Relaxed structures: P4/nmm ThOSe(001) on P63/mmc MoSe2(0001)

3 cells of ThOSe(001) on 5 of MoSe2(0001), with [110] along [1-100]; the film is strained by +0.6% and −3.2% in the plane and +1.7% along its normal. The learned potential PET-MAD placed the film on the substrate, for up to three pairs of terminations. DFT then relaxed up to 6 Å on each side of the interface, with the rest of the substrate held and the rest of the film rigid, and the same atoms of each slab alone.

The interface (20 Mo, 24 O, 64 Se and 24 Th atoms), relaxed in r2SCAN+rVV10:
132
Lattice="0 5.733 0 -8.2749 -2.8665 0 0 0 67.2" pbc="T T F"
Se -6.615 -1.911 7.089
Se -8.27 0.955 7.089
Se -4.96 0.955 7.089
Se -1.65 0.955 7.089
Se -3.305 3.822 7.089
Mo -8.272 -0.956 8.744
Mo -4.962 -0.956 8.744
Mo -6.617 1.91 8.744
Mo -3.307 1.91 8.744
Mo -1.652 4.777 8.744
Se -6.617 -1.912 10.393
Se -8.273 0.954 10.393
Se -4.963 0.954 10.393
Se -1.653 0.954 10.393
Se -3.308 3.821 10.393
Se -4.965 -0.956 13.678
Se -6.62 1.911 13.678
Se -3.31 1.911 13.678
Se 0 1.911 13.678
Se -1.655 4.777 13.678
Mo -6.62 -1.911 15.337
Mo -4.965 0.956 15.337
Mo -1.655 0.956 15.337
Mo -3.31 3.822 15.337
Mo 0 3.822 15.337
Se -4.965 -0.956 16.996
Se -6.62 1.911 16.996
Se -3.31 1.911 16.996
Se 0 1.911 16.996
Se -1.655 4.777 16.996
Se -6.62 -1.911 20.241
Se -4.965 0.956 20.241
Se -1.655 0.956 20.241
Se -3.31 3.822 20.241
Se 0 3.822 20.241
Mo -4.965 -0.956 21.9
Mo -6.62 1.911 21.9
Mo -3.31 1.911 21.9
Mo 0 1.911 21.9
Mo -1.655 4.777 21.9
Se -6.62 -1.911 23.559
Se -4.965 0.956 23.559
Se -1.655 0.956 23.559
Se -3.31 3.822 23.559
Se 0 3.822 23.559
Se -4.96 -0.951 26.781
Se -6.618 1.917 26.781
Se -3.305 1.911 26.784
Se -0.001 1.915 26.782
Se -1.655 4.777 26.785
Mo -6.618 -1.901 28.434
Mo -8.273 0.96 28.438
Mo -4.963 0.961 28.438
Mo -1.651 0.954 28.442
Mo -3.31 3.821 28.442
Se -8.272 -0.95 30.094
Se -4.964 -0.948 30.093
Se -6.618 1.927 30.089
Se -3.306 1.903 30.096
Se -1.655 4.769 30.096
Se -6.681 0.485 33.443
Se -1.164 0.51 33.446
Se -3.922 3.373 33.446
Th -3.922 0.499 34.771
Th -6.681 3.368 34.771
Th -1.164 3.365 34.77
O -8.06 -0.934 36.114
O -5.301 -0.934 36.114
O -8.059 1.932 36.109
O -5.301 1.932 36.109
O -2.543 1.934 36.112
O -2.543 4.801 36.112
Th -6.681 0.499 37.453
Th -1.164 0.5 37.452
Th -3.922 3.366 37.452
Se -3.922 0.499 38.701
Se -6.681 3.366 38.701
Se -1.164 3.366 38.701
Se -6.68 0.5 40.667
Se -1.164 0.5 40.667
Se -3.922 3.366 40.667
Th -3.922 0.499 41.917
Th -6.681 3.366 41.917
Th -1.164 3.366 41.917
O -8.061 -0.932 43.266
O -5.302 -0.933 43.266
O -8.061 1.934 43.266
O -5.303 1.934 43.266
O -2.544 1.934 43.266
O -2.544 4.801 43.266
Th -6.681 0.501 44.614
Th -1.164 0.501 44.614
Th -3.922 3.367 44.614
Se -3.922 0.499 45.865
Se -6.681 3.366 45.865
Se -1.164 3.366 45.865
Se -6.68 0.5 47.831
Se -1.164 0.5 47.831
Se -3.922 3.366 47.831
Th -3.922 0.499 49.081
Th -6.681 3.366 49.081
Th -1.164 3.366 49.081
O -8.061 -0.932 50.43
O -5.302 -0.933 50.43
O -8.061 1.934 50.43
O -5.303 1.934 50.43
O -2.544 1.934 50.43
O -2.544 4.801 50.43
Th -6.681 0.501 51.778
Th -1.164 0.501 51.778
Th -3.922 3.367 51.778
Se -3.922 0.499 53.029
Se -6.681 3.366 53.029
Se -1.164 3.366 53.029
Se -6.68 0.5 54.995
Se -1.164 0.5 54.995
Se -3.922 3.366 54.995
Th -3.922 0.5 56.222
Th -6.681 3.366 56.222
Th -1.164 3.366 56.222
O -8.058 -0.935 57.57
O -5.299 -0.933 57.568
O -8.057 1.934 57.568
O -5.3 1.932 57.57
O -2.541 1.934 57.568
O -2.541 4.798 57.57
Th -6.682 0.497 58.886
Th -1.165 0.497 58.886
Th -3.924 3.363 58.886
Se -3.923 0.5 60.199
Se -6.682 3.367 60.199
Se -1.165 3.367 60.199

The strained slab of P4/nmm ThOSe(001) alone (24 O, 24 Se and 24 Th atoms), relaxed in r2SCAN+rVV10:
72
Lattice="0 5.733 0 -8.2749 -2.8665 0 0 0 40.32" pbc="T T F"
Se -6.681 0.493 6.747
Se -1.165 0.493 6.747
Se -3.923 3.359 6.747
Th -3.923 0.493 8.085
Th -6.681 3.359 8.085
Th -1.165 3.359 8.085
O -8.061 -0.941 9.423
O -5.301 -0.941 9.423
O -8.06 1.926 9.423
O -5.303 1.925 9.423
O -2.543 1.926 9.423
O -2.545 4.792 9.423
Th -6.681 0.492 10.767
Th -1.165 0.492 10.767
Th -3.923 3.358 10.767
Se -3.923 0.491 12.012
Se -6.681 3.358 12.012
Se -1.165 3.358 12.012
Se -6.681 0.492 13.979
Se -1.165 0.492 13.979
Se -3.923 3.358 13.979
Th -3.923 0.491 15.229
Th -6.681 3.358 15.229
Th -1.165 3.358 15.229
O -8.062 -0.94 16.578
O -5.303 -0.941 16.578
O -8.062 1.926 16.578
O -5.303 1.926 16.578
O -2.545 1.926 16.578
O -2.545 4.793 16.578
Th -6.681 0.493 17.926
Th -1.165 0.493 17.926
Th -3.923 3.359 17.926
Se -3.923 0.491 19.176
Se -6.681 3.358 19.176
Se -1.165 3.358 19.176
Se -6.681 0.492 21.143
Se -1.165 0.492 21.143
Se -3.923 3.358 21.143
Th -3.923 0.491 22.393
Th -6.681 3.358 22.393
Th -1.165 3.358 22.393
O -8.062 -0.94 23.742
O -5.303 -0.941 23.742
O -8.062 1.926 23.742
O -5.303 1.926 23.742
O -2.545 1.926 23.742
O -2.545 4.793 23.742
Th -6.681 0.493 25.09
Th -1.165 0.493 25.09
Th -3.923 3.359 25.09
Se -3.923 0.491 26.34
Se -6.681 3.358 26.34
Se -1.165 3.358 26.34
Se -6.681 0.492 28.307
Se -1.165 0.492 28.307
Se -3.923 3.358 28.307
Th -3.923 0.492 29.534
Th -6.681 3.358 29.534
Th -1.165 3.358 29.534
O -8.059 -0.943 30.881
O -5.3 -0.941 30.88
O -8.058 1.926 30.88
O -5.3 1.924 30.881
O -2.541 1.926 30.88
O -2.542 4.79 30.881
Th -6.683 0.489 32.198
Th -1.166 0.489 32.198
Th -3.924 3.355 32.198
Se -3.924 0.492 33.51
Se -6.682 3.359 33.51
Se -1.166 3.359 33.51
